Relaxed surfaces of Co3AlSi5 (C2/c)

Miller indices refer to the conventional cell with roughly a = 12.1 Å, b = 5.4 Å, c = 7.6 Å, beta = 108.8°. A slab's termination, or an adsorbate's site, needn't be the most stable one. Unless it was free, the lattice is the bulk crystal's, which may come from another functional.

A (11-2) slab (6 Al, 18 Co and 30 Si atoms), relaxed in r2SCAN:
54
Lattice="6.5791 0 0 -0.0079 11.3589 0 0 0 21.8018" pbc="T T F"
Al 6.302 0.086 7.128
Si 6.291 3.813 7.137
Si 3.191 5.724 7.21
Si 6.466 7.525 7.204
Si 3.163 1.915 7.282
Si 3.188 9.507 7.318
Co 0.953 2.059 7.816
Co 4.157 3.826 7.789
Co 0.957 5.572 7.838
Co 4.318 7.607 7.839
Co 0.928 9.482 7.767
Co 4.13 0.041 8.129
Si 1.91 0.063 8.41
Al 2.063 7.555 8.533
Si 5.35 1.973 8.588
Si 5.352 5.687 8.571
Si 5.388 9.491 8.598
Si 2.067 3.813 8.759
Si 1.099 1.897 10.126
Si 4.368 7.603 10.125
Si 1.127 9.47 10.093
Al 4.268 3.818 10.154
Si 1.076 5.695 10.174
Si 4.58 11.304 10.3
Co 2.384 0.013 10.675
Co 5.509 1.899 10.901
Co 5.456 5.778 10.887
Co 2.216 7.579 10.901
Co 5.554 9.38 10.915
Co 2.056 3.786 11.127
Si 6.43 3.853 11.501
Si 3.355 9.463 11.628
Al 0.163 11.339 11.648
Si 3.341 1.902 11.676
Si 3.305 5.688 11.709
Si 0.064 7.554 11.677
Si 2.364 11.345 13.043
Si 5.669 1.826 13.214
Si 5.622 5.667 13.204
Si 5.658 9.47 13.23
Al 2.369 7.603 13.268
Si 2.529 3.736 13.392
Co 0.31 3.758 13.673
Co 3.486 1.74 13.985
Co 3.504 5.676 14.034
Co 0.113 7.551 13.962
Co 3.475 9.586 13.963
Co 0.274 11.332 14.013
Si 1.276 1.884 14.52
Si 1.244 5.651 14.484
Si 4.544 7.633 14.597
Si 1.24 9.434 14.592
Al 4.717 3.713 14.674
Si 4.72 11.345 14.665

A (11-2) slab with H2O added as an adsorbate (6 Al, 18 Co, 2 H, 1 O and 30 Si atoms), relaxed in r2SCAN with the first 30 atoms held:
57
Lattice="6.5791 0 0 -0.0079 11.3589 0 0 0 21.8018" pbc="T T F"
Al 6.302 0.086 5.878
Si 6.291 3.813 5.887
Si 3.163 1.915 6.032
Si 3.191 5.724 5.96
Si 6.466 7.525 5.954
Si 3.188 9.507 6.068
Co 4.157 3.826 6.539
Co 0.928 9.482 6.517
Co 0.953 2.059 6.566
Co 0.957 5.572 6.588
Co 4.318 7.607 6.589
Co 4.13 0.041 6.879
Si 1.91 0.063 7.16
Si 5.35 1.973 7.338
Si 5.352 5.687 7.321
Al 2.063 7.555 7.283
Si 5.388 9.491 7.348
Si 2.067 3.813 7.509
Si 1.127 9.47 8.843
Si 1.099 1.897 8.876
Al 4.268 3.818 8.904
Si 1.076 5.695 8.924
Si 4.368 7.603 8.875
Si 4.58 11.304 9.05
Co 2.384 0.013 9.425
Co 5.456 5.778 9.637
Co 5.509 1.899 9.651
Co 2.216 7.579 9.651
Co 5.554 9.38 9.665
Co 2.056 3.786 9.877
Si 6.435 3.856 10.227
Si 3.344 1.897 10.413
Si 3.304 5.691 10.43
Si 0.068 7.557 10.427
Si 3.362 9.462 10.374
Al 0.16 11.336 10.394
Si 2.342 11.327 11.785
Si 5.657 1.81 11.979
Si 5.623 5.659 11.963
Al 2.351 7.605 12.009
Si 5.648 9.462 11.979
Si 2.536 3.715 12.149
Co 0.316 3.744 12.39
Co 3.475 1.705 12.713
Co 3.492 5.679 12.744
Co 0.103 7.541 12.722
Co 3.462 9.582 12.72
Co 0.256 11.318 12.765
Si 1.252 5.64 13.219
Si 1.283 1.863 13.267
Si 4.531 7.628 13.327
Si 1.238 9.429 13.348
Al 4.731 3.707 13.408
Si 4.708 11.334 13.431
O 4.454 3.666 15.352
H 3.885 2.885 15.491
H 3.931 4.447 15.597

A (11-2) slab with NH3 added as an adsorbate (6 Al, 18 Co, 3 H, 1 N and 30 Si atoms), relaxed in r2SCAN with the first 30 atoms held:
58
Lattice="6.5791 0 0 -0.0079 11.3589 0 0 0 21.8018" pbc="T T F"
Al 6.302 0.086 5.878
Si 6.291 3.813 5.887
Si 3.163 1.915 6.032
Si 3.191 5.724 5.96
Si 6.466 7.525 5.954
Si 3.188 9.507 6.068
Co 4.157 3.826 6.539
Co 0.928 9.482 6.517
Co 0.953 2.059 6.566
Co 0.957 5.572 6.588
Co 4.318 7.607 6.589
Co 4.13 0.041 6.879
Si 1.91 0.063 7.16
Si 5.35 1.973 7.338
Si 5.352 5.687 7.321
Al 2.063 7.555 7.283
Si 5.388 9.491 7.348
Si 2.067 3.813 7.509
Si 1.127 9.47 8.843
Si 1.099 1.897 8.876
Al 4.268 3.818 8.904
Si 1.076 5.695 8.924
Si 4.368 7.603 8.875
Si 4.58 11.304 9.05
Co 2.384 0.013 9.425
Co 5.456 5.778 9.637
Co 5.509 1.899 9.651
Co 2.216 7.579 9.651
Co 5.554 9.38 9.665
Co 2.056 3.786 9.877
Si 6.435 3.856 10.219
Si 3.344 1.897 10.411
Si 3.306 5.694 10.43
Si 0.068 7.556 10.439
Si 3.361 9.461 10.376
Al 0.159 11.335 10.396
Si 2.342 11.329 11.786
Si 5.657 1.813 11.975
Si 5.62 5.653 11.958
Al 2.342 7.603 12.008
Si 5.644 9.459 11.978
Si 2.539 3.717 12.157
Co 0.324 3.742 12.375
Co 3.475 1.71 12.707
Co 3.488 5.681 12.74
Co 0.095 7.537 12.741
Co 3.454 9.581 12.722
Co 0.254 11.317 12.771
Si 1.247 5.637 13.223
Si 1.283 1.864 13.257
Si 4.522 7.632 13.327
Al 4.73 3.705 13.41
Si 1.231 9.424 13.355
Si 4.703 11.332 13.419
N 4.898 3.791 15.405
H 5.397 4.638 15.671
H 5.412 2.988 15.76
H 3.984 3.807 15.849

A (11-2) slab with NH3 added as an adsorbate (6 Al, 18 Co, 3 H, 1 N and 30 Si atoms), relaxed in r2SCAN with the first 30 atoms held:
58
Lattice="6.5791 0 0 -0.0079 11.3589 0 0 0 21.8018" pbc="T T F"
Al 6.302 0.086 5.878
Si 6.291 3.813 5.887
Si 3.163 1.915 6.032
Si 3.191 5.724 5.96
Si 6.466 7.525 5.954
Si 3.188 9.507 6.068
Co 4.157 3.826 6.539
Co 0.928 9.482 6.517
Co 0.953 2.059 6.566
Co 0.957 5.572 6.588
Co 4.318 7.607 6.589
Co 4.13 0.041 6.879
Si 1.91 0.063 7.16
Si 5.35 1.973 7.338
Si 5.352 5.687 7.321
Al 2.063 7.555 7.283
Si 5.388 9.491 7.348
Si 2.067 3.813 7.509
Si 1.127 9.47 8.843
Si 1.099 1.897 8.876
Al 4.268 3.818 8.904
Si 1.076 5.695 8.924
Si 4.368 7.603 8.875
Si 4.58 11.304 9.05
Co 2.384 0.013 9.425
Co 5.456 5.778 9.637
Co 5.509 1.899 9.651
Co 2.216 7.579 9.651
Co 5.554 9.38 9.665
Co 2.056 3.786 9.877
Si 6.435 3.858 10.237
Si 3.348 1.9 10.433
Si 0.067 7.554 10.377
Si 3.362 9.464 10.38
Al 0.163 11.341 10.391
Si 3.306 5.686 10.461
Si 2.348 11.344 11.792
Si 5.647 1.823 11.958
Si 5.618 5.66 11.955
Al 2.378 7.593 12.034
Si 5.636 9.483 11.975
Si 2.519 3.739 12.145
Co 0.298 3.746 12.404
Co 0.105 7.568 12.64
Co 3.465 9.594 12.724
Co 3.467 1.73 12.754
Co 3.511 5.668 12.785
Co 0.257 11.337 12.757
Si 1.24 5.649 13.232
Si 1.26 1.885 13.268
Si 4.554 7.621 13.337
Si 1.232 9.437 13.307
Al 4.71 3.711 13.419
Si 4.72 11.346 13.428
N 0.994 5.601 15.172
H -0.002 5.68 15.382
H 1.351 4.73 15.558
H 1.482 6.386 15.596

A (310) slab (6 Al, 18 Co and 30 Si atoms), relaxed in r2SCAN:
54
Lattice="7.5884 0 0 1.9278 9.848 0 0 0 21.7989" pbc="T T F"
Si 1.879 5.009 7.013
Si 5.751 5.035 7.005
Al 3.819 8.6 7.224
Si 3.782 1.794 7.4
Si 7.587 1.811 7.403
Co 3.815 6.14 7.531
Si 7.605 8.557 7.471
Co 7.609 6.239 7.596
Co 1.894 2.936 7.857
Co 5.684 2.998 7.909
Si 1.946 7.202 8.204
Si 5.683 7.203 8.235
Co 1.926 9.495 8.255
Co 5.704 9.497 8.264
Si 3.789 4.096 8.611
Si 7.589 4.127 8.585
Si 1.884 0.889 8.857
Al 5.685 0.904 8.894
Si 3.802 6.395 9.856
Si 7.603 6.404 9.896
Al 1.897 3.152 10.225
Si 5.686 3.2 10.244
Co 1.913 7.671 10.428
Co 5.703 7.733 10.447
Si 7.588 0.12 10.454
Si 3.768 0.152 10.455
Co 3.794 4.373 10.899
Co 7.588 4.373 10.899
Si 3.821 8.593 11.344
Si 7.588 8.625 11.345
Co 1.885 1.012 11.352
Co 5.675 1.075 11.371
Si 1.902 5.545 11.555
Al 5.691 5.593 11.574
Si 7.573 2.341 11.903
Si 3.786 2.35 11.943
Al 1.903 7.841 12.905
Si 5.704 7.856 12.942
Si 3.799 4.649 13.188
Si 7.588 4.618 13.214
Co 3.812 9.097 13.535
Co 7.59 9.098 13.544
Si 1.906 1.542 13.564
Si 5.642 1.544 13.595
Co 1.904 5.747 13.89
Co 5.695 5.809 13.942
Co 7.568 2.506 14.202
Si 7.571 0.189 14.327
Co 3.774 2.606 14.268
Si 7.59 6.935 14.396
Si 3.806 6.952 14.399
Al 3.769 0.145 14.575
Si 1.838 3.71 14.794
Si 5.709 3.737 14.786

A (310) slab with H2O added as an adsorbate (6 Al, 18 Co, 2 H, 1 O and 30 Si atoms), relaxed in r2SCAN with the first 30 atoms held:
57
Lattice="7.5884 0 0 1.9278 9.848 0 0 0 21.7989" pbc="T T F"
Si 1.879 5.009 5.763
Si 5.751 5.035 5.755
Al 3.819 8.6 5.974
Si 3.782 1.794 6.15
Si 7.587 1.811 6.153
Si 7.605 8.557 6.221
Co 3.815 6.14 6.281
Co 7.609 6.239 6.346
Co 1.894 2.936 6.607
Co 5.684 2.998 6.659
Si 1.946 7.202 6.954
Si 5.683 7.203 6.985
Co 1.926 9.495 7.005
Co 5.704 9.497 7.014
Si 7.589 4.127 7.335
Si 3.789 4.096 7.361
Si 1.884 0.889 7.607
Al 5.685 0.904 7.644
Si 3.802 6.395 8.606
Si 7.603 6.404 8.646
Al 1.897 3.152 8.975
Si 5.686 3.2 8.994
Si 7.588 0.12 9.204
Si 3.768 0.152 9.205
Co 1.913 7.671 9.178
Co 5.703 7.733 9.197
Co 3.794 4.373 9.649
Co 7.588 4.373 9.649
Co 1.885 1.012 10.102
Co 5.675 1.075 10.121
Si 3.821 8.594 10.087
Si 7.587 8.627 10.085
Si 1.901 5.545 10.302
Al 5.691 5.594 10.333
Si 7.57 2.34 10.656
Si 3.786 2.351 10.696
Al 1.902 7.841 11.64
Si 5.703 7.866 11.702
Si 3.8 4.65 11.941
Si 7.583 4.618 11.967
Si 1.92 1.527 12.325
Co 3.806 9.097 12.271
Co 7.596 9.1 12.277
Si 5.632 1.529 12.354
Co 1.901 5.747 12.631
Co 5.695 5.815 12.709
Co 7.571 2.503 12.954
Co 3.776 2.603 13.019
Si 7.572 0.184 13.07
Si 3.794 6.946 13.135
Si 7.601 6.935 13.129
Al 3.771 0.133 13.385
Si 1.851 3.711 13.534
Si 5.702 3.733 13.533
O 5.684 9.299 15.22
H 4.892 8.74 15.305
H 6.445 8.699 15.303

A (310) slab with H2O added as an adsorbate (6 Al, 18 Co, 2 H, 1 O and 30 Si atoms), relaxed in r2SCAN with the first 30 atoms held:
57
Lattice="7.5884 0 0 1.9278 9.848 0 0 0 21.7989" pbc="T T F"
Si 1.879 5.009 5.763
Si 5.751 5.035 5.755
Al 3.819 8.6 5.974
Si 3.782 1.794 6.15
Si 7.587 1.811 6.153
Si 7.605 8.557 6.221
Co 3.815 6.14 6.281
Co 7.609 6.239 6.346
Co 1.894 2.936 6.607
Co 5.684 2.998 6.659
Si 1.946 7.202 6.954
Si 5.683 7.203 6.985
Co 1.926 9.495 7.005
Co 5.704 9.497 7.014
Si 7.589 4.127 7.335
Si 3.789 4.096 7.361
Si 1.884 0.889 7.607
Al 5.685 0.904 7.644
Si 3.802 6.395 8.606
Si 7.603 6.404 8.646
Al 1.897 3.152 8.975
Si 5.686 3.2 8.994
Si 7.588 0.12 9.204
Si 3.768 0.152 9.205
Co 1.913 7.671 9.178
Co 5.703 7.733 9.197
Co 3.794 4.373 9.649
Co 7.588 4.373 9.649
Co 1.885 1.012 10.102
Co 5.675 1.075 10.121
Si 3.818 8.596 10.087
Si 7.59 8.629 10.087
Si 1.901 5.547 10.31
Al 5.691 5.591 10.324
Si 7.57 2.344 10.657
Si 3.787 2.35 10.69
Al 1.904 7.848 11.654
Si 5.704 7.856 11.677
Si 3.798 4.653 11.942
Si 7.593 4.63 11.958
Si 1.905 1.535 12.319
Co 3.824 9.099 12.273
Co 7.581 9.098 12.285
Si 5.651 1.535 12.35
Co 1.907 5.757 12.649
Co 5.695 5.813 12.692
Co 7.574 2.509 12.955
Co 3.778 2.608 13.014
Si 7.575 0.186 13.102
Si 7.588 6.935 13.141
Si 3.812 6.959 13.145
Al 3.771 0.137 13.317
Si 1.835 3.715 13.535
Si 5.723 3.74 13.525
O 1.897 9.501 15
H 2.672 8.913 15.076
H 8.698 8.926 15.053

A (310) slab with NH3 added as an adsorbate (6 Al, 18 Co, 3 H, 1 N and 30 Si atoms), relaxed in r2SCAN with the first 30 atoms held:
58
Lattice="7.5884 0 0 1.9278 9.848 0 0 0 21.7989" pbc="T T F"
Si 1.879 5.009 5.763
Si 5.751 5.035 5.755
Al 3.819 8.6 5.974
Si 3.782 1.794 6.15
Si 7.587 1.811 6.153
Si 7.605 8.557 6.221
Co 3.815 6.14 6.281
Co 7.609 6.239 6.346
Co 1.894 2.936 6.607
Co 5.684 2.998 6.659
Si 1.946 7.202 6.954
Si 5.683 7.203 6.985
Co 1.926 9.495 7.005
Co 5.704 9.497 7.014
Si 7.589 4.127 7.335
Si 3.789 4.096 7.361
Si 1.884 0.889 7.607
Al 5.685 0.904 7.644
Si 3.802 6.395 8.606
Si 7.603 6.404 8.646
Al 1.897 3.152 8.975
Si 5.686 3.2 8.994
Si 7.588 0.12 9.204
Si 3.768 0.152 9.205
Co 1.913 7.671 9.178
Co 5.703 7.733 9.197
Co 3.794 4.373 9.649
Co 7.588 4.373 9.649
Co 1.885 1.012 10.102
Co 5.675 1.075 10.121
Si 3.821 8.593 10.087
Si 7.587 8.627 10.085
Si 1.901 5.545 10.305
Al 5.691 5.595 10.337
Si 7.57 2.338 10.662
Si 3.786 2.352 10.698
Al 1.902 7.843 11.644
Si 5.702 7.866 11.709
Si 3.8 4.655 11.94
Si 7.582 4.616 11.972
Si 1.922 1.526 12.324
Co 3.808 9.097 12.268
Co 7.592 9.1 12.273
Si 5.627 1.529 12.352
Co 1.9 5.746 12.638
Co 5.696 5.815 12.717
Co 7.569 2.502 12.961
Co 3.774 2.613 13.021
Si 7.571 0.186 13.072
Si 7.598 6.94 13.134
Si 3.796 6.952 13.141
Al 3.771 0.13 13.401
Si 1.848 3.705 13.545
Si 5.7 3.728 13.542
H 5.697 8.494 15.425
N 5.698 9.511 15.352
H 2.945 0.014 15.829
H 4.595 0.014 15.831

A (310) slab with NH3 added as an adsorbate (6 Al, 18 Co, 3 H, 1 N and 30 Si atoms), relaxed in r2SCAN with the first 30 atoms held:
58
Lattice="7.5884 0 0 1.9278 9.848 0 0 0 21.7989" pbc="T T F"
Si 1.879 5.009 5.763
Si 5.751 5.035 5.755
Al 3.819 8.6 5.974
Si 3.782 1.794 6.15
Si 7.587 1.811 6.153
Si 7.605 8.557 6.221
Co 3.815 6.14 6.281
Co 7.609 6.239 6.346
Co 1.894 2.936 6.607
Co 5.684 2.998 6.659
Si 1.946 7.202 6.954
Si 5.683 7.203 6.985
Co 1.926 9.495 7.005
Co 5.704 9.497 7.014
Si 7.589 4.127 7.335
Si 3.789 4.096 7.361
Si 1.884 0.889 7.607
Al 5.685 0.904 7.644
Si 3.802 6.395 8.606
Si 7.603 6.404 8.646
Al 1.897 3.152 8.975
Si 5.686 3.2 8.994
Si 7.588 0.12 9.204
Si 3.768 0.152 9.205
Co 1.913 7.671 9.178
Co 5.703 7.733 9.197
Co 3.794 4.373 9.649
Co 7.588 4.373 9.649
Co 1.885 1.012 10.102
Co 5.675 1.075 10.121
Si 3.818 8.595 10.085
Si 7.59 8.629 10.086
Si 1.901 5.548 10.317
Al 5.691 5.593 10.33
Si 3.787 2.347 10.694
Si 7.57 2.346 10.661
Al 1.904 7.851 11.66
Si 5.705 7.86 11.68
Si 3.799 4.652 11.949
Si 7.594 4.636 11.959
Si 1.895 1.532 12.318
Si 5.662 1.533 12.348
Co 3.82 9.099 12.265
Co 7.585 9.098 12.276
Co 1.909 5.759 12.661
Co 5.695 5.815 12.703
Co 7.575 2.523 12.959
Co 3.779 2.603 13.018
Si 7.575 0.185 13.142
Si 7.591 6.94 13.147
Si 3.811 6.965 13.15
Al 3.771 0.138 13.308
Si 1.833 3.711 13.546
Si 5.727 3.737 13.535
N 1.911 9.682 15.054
H 1.915 8.67 15.191
H 0.812 0.233 15.491
H 6.737 0.226 15.486

A (11-2) slab (8 Al, 24 Co and 40 Si atoms), relaxed in r2SCAN:
72
Lattice="6.5791 0 0 -0.0079 11.3589 0 0 0 24.8982" pbc="T T F"
Al 6.577 0.05 7.09
Si 6.571 3.755 7.227
Si 3.309 5.679 7.213
Si 0.021 7.579 7.23
Si 3.322 1.891 7.253
Si 3.322 9.491 7.255
Co 4.39 3.801 7.772
Co 1.086 5.628 7.828
Co 4.448 7.573 7.836
Co 1.108 9.492 7.838
Co 4.373 0.01 7.911
Co 1.151 1.944 7.887
Si 2.197 0.015 8.602
Si 5.509 1.908 8.609
Si 2.217 3.81 8.621
Si 5.5 5.684 8.591
Al 2.212 7.566 8.564
Si 5.507 9.475 8.59
Al 4.39 3.813 10.129
Si 1.115 5.688 10.143
Si 4.395 7.567 10.129
Si 1.118 9.481 10.139
Si 4.44 0 10.172
Si 1.123 1.897 10.17
Co 2.284 0.01 10.906
Co 5.51 1.906 10.928
Co 5.529 5.743 10.926
Co 2.214 7.586 10.91
Co 5.481 9.418 10.903
Co 2.156 3.799 10.95
Si 3.32 1.914 11.648
Si 6.573 3.812 11.635
Si 3.316 5.692 11.639
Si 0.04 7.596 11.65
Si 3.316 9.472 11.645
Al 0.04 11.345 11.653
Si 5.517 5.675 13.25
Al 2.21 7.602 13.245
Si 2.209 11.351 13.248
Si 5.521 1.896 13.259
Si 2.264 3.776 13.263
Si 5.513 9.476 13.253
Co 0.102 3.79 13.948
Co 0.044 0.002 13.988
Co 3.308 1.845 13.972
Co 3.327 5.683 13.97
Co 6.553 7.578 13.992
Co 3.347 9.529 13.995
Si 1.134 5.691 14.728
Si 4.397 7.588 14.726
Si 4.442 0.021 14.769
Si 1.142 1.9 14.755
Al 4.447 3.776 14.769
Si 1.131 9.466 14.759
Al 0.046 0.023 16.334
Si 3.336 1.904 16.307
Si 0.04 3.778 16.277
Si 3.328 5.68 16.289
Si 0.06 7.573 16.296
Si 3.321 9.472 16.308
Co 1.107 5.645 17.011
Co 4.464 7.578 16.987
Co 4.389 0.015 17.063
Co 1.171 1.96 17.07
Co 4.446 3.787 17.127
Co 1.142 9.455 17.06
Si 5.515 5.698 17.645
Si 5.507 9.456 17.643
Si 2.237 0.009 17.668
Si 5.528 1.91 17.685
Si 2.266 3.833 17.671
Al 2.259 7.538 17.809

A (310) slab (8 Al, 24 Co and 40 Si atoms), relaxed in r2SCAN:
72
Lattice="7.5884 0 0 1.9278 9.848 0 0 0 24.8953" pbc="T T F"
Al 3.825 8.719 7.073
Si 3.781 2.179 7.227
Si 7.599 2.185 7.219
Si 1.902 5.472 7.231
Si 5.709 5.489 7.242
Si 7.6 8.714 7.253
Co 1.899 3.284 7.753
Co 5.69 3.315 7.831
Co 3.805 6.507 7.874
Co 7.602 6.539 7.885
Co 5.714 9.836 7.872
Co 9.511 9.832 7.854
Si 1.885 1.082 8.578
Al 5.691 1.101 8.616
Si 3.797 4.348 8.61
Si 7.59 4.359 8.602
Si 1.914 7.641 8.56
Si 5.702 7.64 8.596
Al 1.9 3.252 10.106
Si 3.789 0.011 10.162
Si 5.687 3.273 10.154
Si 3.803 6.559 10.154
Si 7.592 6.557 10.161
Si 9.508 9.833 10.153
Co 1.89 1.031 10.928
Co 3.793 4.363 10.928
Co 7.591 4.362 10.923
Co 1.901 7.643 10.852
Co 5.7 7.701 10.897
Co 5.688 1.086 10.988
Si 7.591 2.169 11.617
Si 1.897 5.46 11.645
Si 3.796 8.717 11.633
Si 7.601 8.736 11.631
Si 3.781 2.171 11.65
Al 5.693 5.484 11.676
Si 1.88 1.098 13.245
Al 1.895 7.633 13.219
Si 5.658 1.101 13.278
Si 3.793 4.401 13.262
Si 7.576 4.381 13.264
Si 5.691 7.657 13.25
Co 7.561 2.184 13.907
Co 3.771 2.239 13.967
Co 1.889 5.417 13.998
Co 5.688 5.475 14.043
Co 3.795 8.755 13.967
Co 7.586 8.756 13.972
Si 1.872 3.259 14.734
Si 5.669 3.285 14.743
Si 3.785 6.559 14.741
Si 7.585 6.561 14.735
Si 9.49 9.845 14.741
Al 3.761 0.017 14.79
Si 3.775 2.188 16.317
Al 7.558 2.169 16.279
Si 1.886 5.478 16.3
Si 5.674 5.477 16.335
Si 3.791 8.769 16.285
Si 7.587 8.759 16.294
Co 1.875 3.282 17.023
Co 5.666 3.286 17.041
Co 3.783 6.611 17.021
Co 7.575 6.579 17.01
Co 5.689 9.834 17.142
Co 9.487 9.803 17.064
Si 7.576 4.404 17.643
Si 1.879 1.091 17.669
Si 5.65 1.084 17.676
Si 1.879 7.629 17.653
Si 5.687 7.646 17.664
Al 3.763 4.399 17.822

A (100) slab (4 Al, 12 Co and 20 Si atoms), relaxed in r2SCAN with the first 12 atoms held:
36
Lattice="5.3579 0 0 0 7.5884 0 0 0 23.5216" pbc="T T F"
Co 5.318 0.026 10.753
Si 1.339 1.916 10.801
Si 4.039 1.928 10.82
Co 0.04 3.82 10.753
Si 1.319 5.723 10.82
Si 4.019 5.71 10.801
Al 1.307 0.031 12.701
Si 4.014 0.031 12.701
Co 2.679 1.928 12.701
Si 1.344 3.825 12.701
Al 4.051 3.825 12.701
Co 2.679 5.722 12.701
Co 5.348 0.014 7.043
Al 1.42 1.902 6.989
Co 0.01 3.808 7.043
Al 3.937 5.696 6.989
Si 4.117 1.921 7.148
Si 1.241 5.715 7.148
Si 1.334 0.025 8.901
Si 4.005 0.005 8.882
Si 1.353 3.799 8.882
Si 4.024 3.82 8.901
Co 2.713 1.912 8.953
Co 2.645 5.706 8.953
Co 5.325 0.029 14.645
Si 1.348 1.928 14.611
Si 4.008 1.924 14.612
Co 0.033 3.823 14.645
Si 1.35 5.718 14.612
Si 4.01 5.722 14.611
Si 1.388 0.029 16.38
Si 3.96 0.03 16.402
Si 1.398 3.824 16.402
Si 3.97 3.823 16.38
Co 2.678 1.926 16.49
Co 2.68 5.721 16.49

A (11-1) slab (12 Al, 36 Co and 60 Si atoms), relaxed in r2SCAN:
108
Lattice="8.4622 0 0 -3.3801 12.7166 0 0 0 26.9219" pbc="T T F"
Al 4.195 12.278 7.128
Co 2.534 10.424 7.358
Co 6.656 1.66 7.807
Si 2.307 8.189 7.755
Si 1.827 12.617 7.812
Co 4.722 8.231 7.948
Si -1.85 9.665 7.927
Si -0.193 3.288 7.952
Al 4.834 5.903 8.068
Si 0.552 6.771 8.343
Si 5.822 3.616 8.486
Co -1.147 5.332 8.497
Si 2.408 0.664 8.563
Co -2.49 11.719 8.556
Si 4.248 10.264 8.7
Co 0.143 8.975 8.93
Co 1.655 2.714 9.079
Si -1.763 7.499 9.086
Si -0.045 1.064 9.166
Si 3.342 4.16 9.168
Co 2.645 6.435 9.428
Si 1.683 10.599 9.359
Si 0.811 4.775 9.799
Co 0.773 12.678 9.815
Si 5.905 1.493 9.928
Si -0.807 11.026 9.897
Si 4.254 7.971 10.079
Si 3.33 1.971 10.586
Co 5.044 3.481 10.643
Si 1.739 8.316 10.599
Si 6.712 5.105 10.662
Si 5.08 11.573 10.69
Co 3.407 9.93 10.774
Al -0.778 8.798 11.216
Co 7.606 0.883 11.345
Al 0.847 2.491 11.282
Al 4.185 5.618 11.25
Co 5.97 7.194 11.299
Al 2.519 12.024 11.332
Co 0.031 4.591 11.984
Si 1.735 6.082 11.96
Co -1.659 10.882 12.03
Si -0.004 12.465 12.032
Si 6.791 2.938 12.053
Si 5.184 9.259 12.073
Si 0.861 0.185 12.747
Co 0.9 8.059 12.73
Co 2.559 1.783 12.769
Si 4.202 3.38 12.765
Si -0.853 6.551 12.794
Si 2.492 9.714 12.838
Si 0.028 10.139 13.418
Si 6.757 0.695 13.504
Si 1.686 3.837 13.47
Co 3.392 5.417 13.461
Si 5.099 6.997 13.452
Co 1.702 11.775 13.461
Si 4.293 1.119 14.084
Si -0.825 4.282 14.127
Co 5.885 2.774 14.191
Si 2.582 7.453 14.157
Co 4.225 9.05 14.153
Si -2.539 10.648 14.174
Si 1.601 1.574 14.848
Co 6.754 6.242 14.938
Si -0.007 7.896 14.869
Si 3.408 11.085 14.89
Co 5.064 12.668 14.892
Si 5.049 4.751 14.962
Co 0.814 3.639 15.623
Al 5.937 8.343 15.639
Co -0.821 9.95 15.577
Al 0.886 11.525 15.59
Al 7.562 2.035 15.705
Al 2.6 5.215 15.672
Co 3.378 0.903 16.147
Si -1.676 11.977 16.232
Si 5.046 2.518 16.323
Si 0.073 5.728 16.26
Co 1.741 7.352 16.279
Si 3.455 8.863 16.336
Si 2.531 2.863 16.843
Si 0.88 9.34 16.994
Si 4.212 12.524 17.025
Si 5.974 6.059 17.123
Co 2.632 10.872 17.107
Co 4.139 4.399 17.494
Si 5.102 0.234 17.563
Si 0.085 3.334 17.836
Si 3.442 6.674 17.754
Co 5.13 8.119 17.842
Si -1.633 9.77 17.756
Co 6.642 1.858 17.992
Si 2.537 0.569 18.221
Co -0.53 5.501 18.425
Si 0.962 7.218 18.436
Si 4.377 10.169 18.359
Co -2.568 11.831 18.366
Si 6.233 4.062 18.579
Al 1.951 4.93 18.854
Si 0.172 1.169 18.995
Co 2.063 2.602 18.974
Si -1.485 7.545 18.97
Co 0.129 9.173 19.115
Si 1.578 10.933 19.11
Si 4.478 2.645 19.167
Co 4.251 0.409 19.564
Al -0.79 11.272 19.794
